Relaxed surfaces of Pt5MgHf (P4/mmm)

Miller indices refer to the conventional cell with roughly a = 4.0 Å, c = 7.5 Å. A slab's termination, or an adsorbate's site, needn't be the most stable one. Unless it was free, the lattice is the bulk crystal's, which may come from another functional.

A (001) slab (4 Hf, 4 Mg and 20 Pt atoms), relaxed in r2SCAN:
28
Lattice="5.6105 0 0 0 5.6105 0 0 0 30.1628" pbc="T T F"
Mg 0 0 7.752
Pt 1.454 1.454 9.323
Pt 4.157 1.454 9.323
Pt 1.454 4.157 9.323
Pt 4.157 4.157 9.323
Pt 0 0 11.19
Hf 2.805 0 11.326
Hf 0 2.805 11.326
Pt 2.805 2.805 11.339
Pt 1.389 1.389 13.274
Pt 4.221 1.389 13.274
Pt 1.389 4.221 13.274
Pt 4.221 4.221 13.274
Mg 0 0 15.111
Mg 2.805 2.805 15.052
Pt 1.416 1.416 16.889
Pt 4.194 1.416 16.889
Pt 1.416 4.194 16.889
Pt 4.194 4.194 16.889
Pt 0 0 18.824
Hf 2.805 0 18.837
Hf 0 2.805 18.837
Pt 2.805 2.805 18.973
Pt 1.352 1.352 20.84
Pt 4.259 1.352 20.84
Pt 1.352 4.259 20.84
Pt 4.259 4.259 20.84
Mg 2.805 2.805 22.411

A (001) slab (2 Hf, 2 Mg and 10 Pt atoms), relaxed in r2SCAN with the first 7 atoms held:
14
Lattice="3.9672 0 0 0 3.9672 0 0 0 28.355" pbc="T T F"
Pt 0 0 11.291
Hf 1.984 1.984 11.291
Pt 1.984 0 13.274
Pt 0 1.984 13.274
Mg 0 0 15.081
Pt 1.984 0 16.889
Pt 0 1.984 16.889
Mg 0 0 7.578
Pt 1.984 0 9.288
Pt 0 1.984 9.288
Hf 1.984 1.984 18.835
Pt 0 0 18.913
Pt 1.984 0 20.8
Pt 0 1.984 20.8

A (113) slab (12 Hf, 12 Mg and 60 Pt atoms), relaxed in r2SCAN with the first 32 atoms held:
84
Lattice="11.221 0 0 2.8053 11.3271 0 0 0 26.2656" pbc="T T F"
Pt 4.208 7.444 11.255
Pt 7.013 7.444 11.255
Pt 9.818 7.444 11.255
Pt 12.624 7.444 11.255
Mg 2.805 9.696 11.66
Mg 8.416 9.696 11.66
Pt 1.403 0.621 12.064
Pt 4.208 0.621 12.064
Pt 7.013 0.621 12.064
Pt 9.818 0.621 12.064
Pt 2.805 2.99 12.598
Hf 5.611 2.99 12.598
Pt 8.416 2.99 12.598
Hf 11.221 2.99 12.598
Pt 1.403 5.359 13.133
Pt 4.208 5.359 13.133
Pt 7.013 5.359 13.133
Pt 9.818 5.359 13.133
Mg 5.611 7.612 13.537
Mg 11.221 7.612 13.537
Pt 4.208 9.864 13.941
Pt 7.013 9.864 13.941
Pt 9.818 9.864 13.941
Pt 12.624 9.864 13.941
Hf 2.805 0.906 14.476
Pt 5.611 0.906 14.476
Hf 8.416 0.906 14.476
Pt 11.221 0.906 14.476
Pt 1.403 3.275 15.01
Pt 4.208 3.275 15.01
Pt 7.013 3.275 15.01
Pt 9.818 3.275 15.01
Mg 5.609 2.551 7.972
Mg 11.22 2.551 7.972
Pt 1.432 4.859 8.332
Pt 4.17 4.861 8.331
Pt 7.042 4.859 8.332
Pt 9.781 4.861 8.331
Pt 2.797 7.139 8.635
Pt 8.407 7.139 8.635
Hf 5.604 7.142 8.941
Hf 11.214 7.142 8.941
Pt 4.157 9.407 9.323
Pt 7.055 9.409 9.329
Pt 9.768 9.407 9.323
Pt 12.666 9.409 9.329
Mg 2.8 0.349 9.622
Mg 8.411 0.349 9.622
Pt 5.608 0.415 9.57
Pt 11.219 0.415 9.57
Pt 1.429 2.675 10.188
Pt 4.177 2.674 10.187
Pt 7.039 2.675 10.188
Pt 9.788 2.674 10.187
Pt 5.607 5.027 10.7
Pt 11.218 5.027 10.7
Hf 2.802 5.165 10.697
Hf 8.413 5.165 10.697
Mg 2.795 5.497 15.434
Mg 8.405 5.497 15.434
Pt 4.183 7.778 15.726
Pt 7.02 7.793 15.73
Pt 9.794 7.778 15.726
Pt 12.63 7.793 15.73
Hf 2.812 10.105 16.377
Hf 8.422 10.105 16.377
Pt 5.52 10.161 16.436
Pt 11.131 10.161 16.436
Pt 1.447 1.192 16.829
Pt 7.057 1.192 16.829
Pt 4.183 1.153 16.867
Pt 9.794 1.153 16.867
Mg 5.61 3.543 17.285
Mg 11.221 3.543 17.285
Pt 4.185 5.806 17.682
Pt 7.027 5.813 17.706
Pt 9.796 5.806 17.682
Pt 12.637 5.813 17.706
Hf 5.617 8.009 18.017
Hf 11.228 8.009 18.017
Pt 2.899 8.131 18.301
Pt 8.509 8.131 18.301
Pt 7.011 10.276 18.642
Pt 12.622 10.276 18.642

A (112) slab (5 Hf, 5 Mg and 25 Pt atoms), relaxed in r2SCAN:
35
Lattice="5.6105 0 0 0 9.4316 0 0 0 24.124" pbc="T T F"
Pt 0 5.996 7.373
Pt 1.382 3.692 7.529
Pt 4.229 3.692 7.529
Mg 2.805 1.229 7.607
Pt 1.392 8.344 7.609
Pt 4.218 8.344 7.609
Hf 2.805 6.098 7.729
Mg 0 9.147 9.749
Pt 1.399 1.988 9.763
Pt 4.212 1.988 9.763
Pt 2.805 4.385 9.813
Hf 0 4.458 9.771
Pt 1.387 6.844 9.933
Pt 4.223 6.844 9.933
Pt 1.395 0.33 11.998
Pt 4.215 0.33 11.998
Pt 0 2.757 12.062
Hf 2.805 2.757 12.062
Pt 1.395 5.184 12.126
Pt 4.215 5.184 12.126
Mg 2.805 7.472 12.062
Pt 1.387 8.101 14.191
Pt 4.223 8.101 14.191
Pt 2.805 1.128 14.311
Hf 0 1.055 14.353
Pt 1.399 3.526 14.361
Pt 4.212 3.526 14.361
Mg 0 5.798 14.375
Hf 2.805 8.847 16.395
Mg 2.805 4.284 16.517
Pt 1.392 6.601 16.515
Pt 4.218 6.601 16.515
Pt 1.382 1.821 16.595
Pt 4.229 1.821 16.595
Pt 0 8.949 16.751
